Relaxed crystal structures

RbAg2P4 (I4/mmm), relaxed in r2SCAN:
{"group": "I4/mmm", "cell": {"a": 6.936, "c": 6.596}, "sites": [["Rb", "2a", 0, 0, 0], ["Ag", "4d", 0, 0.5, 0.25], ["P", "8j", 0.2768, 0.5, 0]]}

Rb2Rh4P3 (I4/mmm), relaxed in r2SCAN:
{"group": "I4/mmm", "cell": {"a": 3.909, "c": 28.335}, "sites": [["Rb", "4e", 0, 0, 0.1625], ["Rh", "8g", 0, 0.5, 0.0501], ["P", "2a", 0, 0, 0], ["P", "4e", 0, 0, 0.4058]]}

RbAu5P2 (R3m), relaxed in r2SCAN:
{"group": "R3m", "cell": {"a": 5.849, "c": 23.619}, "sites": [["Rb", "3a", 0, 0, 0.167], ["Au", "3a", 0, 0, -0.0199], ["Au", "9b", 0.5, 0.5, -0.0204], ["Au", "3a", 0, 0, 0.4789], ["P", "3a", 0, 0, 0.3825], ["P", "3a", 0, 0, 0.5759]]}

RbAu5P2 (I4/mmm), relaxed in r2SCAN:
{"group": "I4/mmm", "cell": {"a": 5.982, "c": 13.523}, "sites": [["Rb", "2a", 0, 0, 0], ["Au", "2b", 0, 0, 0.5], ["Au", "8f", 0.25, 0.25, 0.25], ["P", "4e", 0, 0, 0.3303]]}

RbPd4AuP2 (I4/mmm), relaxed in r2SCAN:
{"group": "I4/mmm", "cell": {"a": 5.42, "c": 14.31}, "sites": [["Rb", "2a", 0, 0, 0], ["Au", "2b", 0, 0, 0.5], ["Pd", "8f", 0.25, 0.25, 0.25], ["P", "4e", 0, 0, 0.3403]]}

RbAu4HgP2 (I4/mmm), relaxed in r2SCAN:
{"group": "I4/mmm", "cell": {"a": 5.998, "c": 13.919}, "sites": [["Rb", "2a", 0, 0, 0], ["Hg", "2b", 0, 0, 0.5], ["Au", "8f", 0.25, 0.25, 0.25], ["P", "4e", 0, 0, 0.3265]]}

Rb2Mg4P3 (P-3m1), relaxed in r2SCAN:
{"group": "P-3m1", "cell": {"a": 4.321, "c": 16.461}, "sites": [["Rb", "2d", "1/3", "2/3", 0.6414], ["Mg", "2d", "1/3", "2/3", 0.062], ["Mg", "2c", 0, 0, 0.1811], ["P", "1a", 0, 0, 0], ["P", "2d", "1/3", "2/3", 0.2125]]}

RbCu4HgP2 (I4/mmm), relaxed in r2SCAN:
{"group": "I4/mmm", "cell": {"a": 5.19, "c": 14.533}, "sites": [["Rb", "2a", 0, 0, 0], ["Hg", "2b", 0, 0, 0.5], ["Cu", "8f", 0.25, 0.25, 0.25], ["P", "4e", 0, 0, 0.3337]]}

RbIn4P2 (I4/mmm), relaxed in PBEsol:
{"group": "I4/mmm", "cell": {"a": 7.59, "c": 7.518}, "sites": [["Rb", "2a", 0, 0, 0], ["P", "4d", 0, 0.5, 0.25], ["In", "8j", 0.2336, 0.5, 0]]}

RbIn2Ga2P2 (Immm), relaxed in PBEsol:
{"group": "Immm", "cell": {"a": 7.192, "b": 7.229, "c": 7.275}, "sites": [["Rb", "2a", 0, 0, 0], ["P", "4j", 0.5, 0, 0.2603], ["Ga", "4f", 0.2257, 0.5, 0], ["In", "4h", 0, 0.2541, 0.5]]}

RbIn2Ga2P2 (Immm), relaxed in r2SCAN:
{"group": "Immm", "cell": {"a": 7.181, "b": 7.327, "c": 7.304}, "sites": [["Rb", "2a", 0, 0, 0], ["P", "4j", 0.5, 0, 0.2597], ["Ga", "4f", 0.2253, 0.5, 0], ["In", "4h", 0, 0.2544, 0.5]]}
